Relaxed crystal structures

LaNi2Si2O (I4/mmm), relaxed in r2SCAN:
{"group": "I4/mmm", "cell": {"a": 3.905, "c": 11.42}, "sites": [["La", "2a", 0, 0, 0], ["O", "2b", 0, 0, 0.5], ["Ni", "4d", 0, 0.5, 0.25], ["Si", "4e", 0, 0, 0.3447]]}

KNi2Si2F (I4/mmm), relaxed in r2SCAN:
{"group": "I4/mmm", "cell": {"a": 3.971, "c": 12.404}, "sites": [["K", "2a", 0, 0, 0], ["F", "2b", 0, 0, 0.5], ["Ni", "4d", 0, 0.5, 0.25], ["Si", "4e", 0, 0, 0.33]]}

KIr2P2F (I4/mmm), relaxed in r2SCAN:
{"group": "I4/mmm", "cell": {"a": 3.853, "c": 18.687}, "sites": [["K", "2a", 0, 0, 0], ["F", "2b", 0, 0, 0.5], ["Ir", "4d", 0, 0.5, 0.25], ["P", "4e", 0, 0, 0.3203]]}

Ir2CuP2Cl (I4/mmm), relaxed in r2SCAN:
{"group": "I4/mmm", "cell": {"a": 3.867, "c": 14.319}, "sites": [["Cl", "2a", 0, 0, 0], ["Cu", "2b", 0, 0, 0.5], ["Ir", "4d", 0, 0.5, 0.25], ["P", "4e", 0, 0, 0.3398]]}

Ir2AgP2Cl (I4/mmm), relaxed in r2SCAN:
{"group": "I4/mmm", "cell": {"a": 3.9, "c": 15.311}, "sites": [["Cl", "2a", 0, 0, 0], ["Ag", "2b", 0, 0, 0.5], ["Ir", "4d", 0, 0.5, 0.25], ["P", "4e", 0, 0, 0.3328]]}

Ir2AgP2Cl (I4/mmm), relaxed in PBEsol:
{"group": "I4/mmm", "cell": {"a": 3.873, "c": 15.092}, "sites": [["Cl", "2a", 0, 0, 0], ["Ag", "2b", 0, 0, 0.5], ["Ir", "4d", 0, 0.5, 0.25], ["P", "4e", 0, 0, 0.335]]}

Ir2AgP2Br (I4/mmm), relaxed in r2SCAN:
{"group": "I4/mmm", "cell": {"a": 3.931, "c": 15.486}, "sites": [["Br", "2a", 0, 0, 0], ["Ag", "2b", 0, 0, 0.5], ["Ir", "4d", 0, 0.5, 0.25], ["P", "4e", 0, 0, 0.331]]}

Ir2CuP2Br (I4/mmm), relaxed in r2SCAN:
{"group": "I4/mmm", "cell": {"a": 3.888, "c": 14.469}, "sites": [["Br", "2a", 0, 0, 0], ["Cu", "2b", 0, 0, 0.5], ["Ir", "4d", 0, 0.5, 0.25], ["P", "4e", 0, 0, 0.3383]]}

CuRu2S2Cl (I4/mmm), relaxed in r2SCAN:
{"group": "I4/mmm", "cell": {"a": 3.829, "c": 14.252}, "sites": [["Cl", "2a", 0, 0, 0], ["Cu", "2b", 0, 0, 0.5], ["Ru", "4d", 0, 0.5, 0.25], ["S", "4e", 0, 0, 0.338]]}

AgOs2S2Cl (I4/mmm), relaxed in r2SCAN:
{"group": "I4/mmm", "cell": {"a": 3.871, "c": 15.978}, "sites": [["Cl", "2a", 0, 0, 0], ["Ag", "2b", 0, 0, 0.5], ["Os", "4d", 0, 0.5, 0.25], ["S", "4e", 0, 0, 0.3289]]}

AgRu2S2Cl (I4/mmm), relaxed in r2SCAN:
{"group": "I4/mmm", "cell": {"a": 3.858, "c": 15.844}, "sites": [["Cl", "2a", 0, 0, 0], ["Ag", "2b", 0, 0, 0.5], ["Ru", "4d", 0, 0.5, 0.25], ["S", "4e", 0, 0, 0.3281]]}

MgRu2S3 (I4/mmm), relaxed in r2SCAN:
{"group": "I4/mmm", "cell": {"a": 3.775, "c": 16.345}, "sites": [["S", "2a", 0, 0, 0], ["Mg", "2b", 0, 0, 0.5], ["Ru", "4d", 0, 0.5, 0.25], ["S", "4e", 0, 0, 0.3282]]}

Ir2AgAs2Cl (I4/mmm), relaxed in r2SCAN:
{"group": "I4/mmm", "cell": {"a": 3.927, "c": 16.632}, "sites": [["Cl", "2a", 0, 0, 0], ["Ag", "2b", 0, 0, 0.5], ["Ir", "4d", 0, 0.5, 0.25], ["As", "4e", 0, 0, 0.3364]]}

Ir2AgP2Cl (P4/nmm), relaxed in r2SCAN:
{"group": "P4/nmm", "origin": 2, "cell": {"a": 3.901, "c": 15.73}, "sites": [["Ag", "2c", 0.25, 0.25, 0.0954], ["Cl", "2c", 0.25, 0.25, 0.9221], ["P", "2c", 0.25, 0.25, 0.2511], ["Ir", "4f", 0.75, 0.25, 0.3324], ["P", "2c", 0.25, 0.25, 0.5861]]}

Ir2AgP2Cl (P4mm), relaxed in r2SCAN:
{"group": "P4mm", "cell": {"a": 3.862, "c": 9.312}, "sites": [["Ir", "2c", 0.5, 0, 0], ["P", "1a", 0, 0, 0.1397], ["Ag", "1a", 0, 0, 0.4034], ["Cl", "1b", 0.5, 0.5, 0.4599], ["P", "1b", 0.5, 0.5, 0.86]]}
